Relaxed structures from a DFT study of the aqueous cleavage of the Sc-N bond of Sc(OH)2(H2O)-NHSc(OH)2(H2O) (a cluster model of ScN) by HF; 3 further explicit waters

They can include metastable forms and fragments. Learned potentials proposed many of the starting structures.

The reactants' complex (1 F, 16 H, 1 N, 9 O and 2 Sc atoms, singlet), relaxed in B3LYP-D4 in a continuum of water:
29
pbc="F F F"
O 1.656 1.679 1.703
Sc 2.185 0.283 0.079
O 1.63 1.745 -1.186
O 4.004 -0.093 0.675
N 0.574 -0.914 0.909
Sc -1.45 -0.087 0.535
O -0.891 1.621 1.477
O -2.492 -0.981 1.948
O -1.787 -1.87 -0.829
F -0.093 -1.462 -2.692
O -3.403 0.739 -0.285
O -0.809 0.74 -1.461
O 2.162 -1.076 -1.64
H 1.93 1.429 2.599
H -1.132 -1.875 -1.591
H 0.629 1.737 1.714
H 4.831 0.396 0.567
H 0.675 -0.977 1.926
H -1.446 2.074 2.126
H -3.184 -1.648 1.849
H 0.612 -1.879 0.57
H -1.737 -2.741 -0.408
H 1.664 2.669 -0.901
H -3.362 1.479 -0.912
H -4.119 0.952 0.334
H -0.576 -0.002 -2.078
H 0.047 1.26 -1.392
H 2.617 -1.927 -1.549
H 1.266 -1.271 -2.085

The products' complex (1 F, 16 H, 1 N, 9 O and 2 Sc atoms, singlet), relaxed in B3LYP-D4 in a continuum of water:
29
pbc="F F F"
O -3.718 1.456 -0.036
Sc -1.965 0.593 -0.081
O -0.336 2.061 -0.099
O -1.468 0.317 -2.028
N -1.552 0.827 2.193
Sc 1.805 -0.85 0.958
O 2.594 -0.698 -1.117
O 3.481 -1.695 1.515
O -2.083 -1.402 0.285
F 0.694 -1.021 2.56
O 1.806 1.168 0.988
O 0.341 -2.149 0.017
O 1.029 0.666 -2.729
H -4.272 1.69 -0.792
H -2.475 -1.728 1.108
H -0.757 0.232 2.466
H -1.908 -0.388 -2.523
H -1.334 1.781 2.492
H 2.863 -1.52 -1.555
H 3.603 -2.094 2.388
H -2.352 0.522 2.753
H 2.009 -0.205 -1.773
H -0.089 2.346 -0.992
H 2.566 1.638 0.616
H 0.056 0.505 -2.502
H -0.657 -1.91 0.145
H 0.458 -2.335 -0.927
H 0.54 1.741 0.339
H 1.121 0.453 -3.669

An intermediate (1 F, 16 H, 1 N, 9 O and 2 Sc atoms, singlet), relaxed in B3LYP-D4 in a continuum of water:
29
pbc="F F F"
O 0.768 -2.385 -1.432
Sc -0.842 -1.937 -0.268
O -2.058 -3.409 -0.807
O 0.245 -2.024 1.45
N -1.011 0.095 -1.093
Sc -0.159 1.676 0.172
O -1.459 1.227 1.645
O 1.362 0.302 1.051
O 2.591 -0.522 -1.269
F -1.003 3.245 -0.593
O 1.07 3.154 1.388
O 1.464 1.893 -1.403
O -2.522 -1.062 1.01
H 2.027 0.022 0.381
H 3.463 -0.848 -1.535
H 0.639 -2.676 -2.345
H -0.216 -2.093 2.298
H -0.583 0.131 -2.022
H -2.768 -1.578 1.792
H 0.948 -0.579 1.338
H -1.999 0.324 -1.238
H 1.93 -1.284 -1.388
H -2.974 -3.473 -0.504
H 0.67 4.003 1.635
H 1.521 2.831 2.185
H 1.175 2.191 -2.278
H 1.961 1.043 -1.542
H -2.046 1.896 2.023
H -2.195 -0.164 1.35
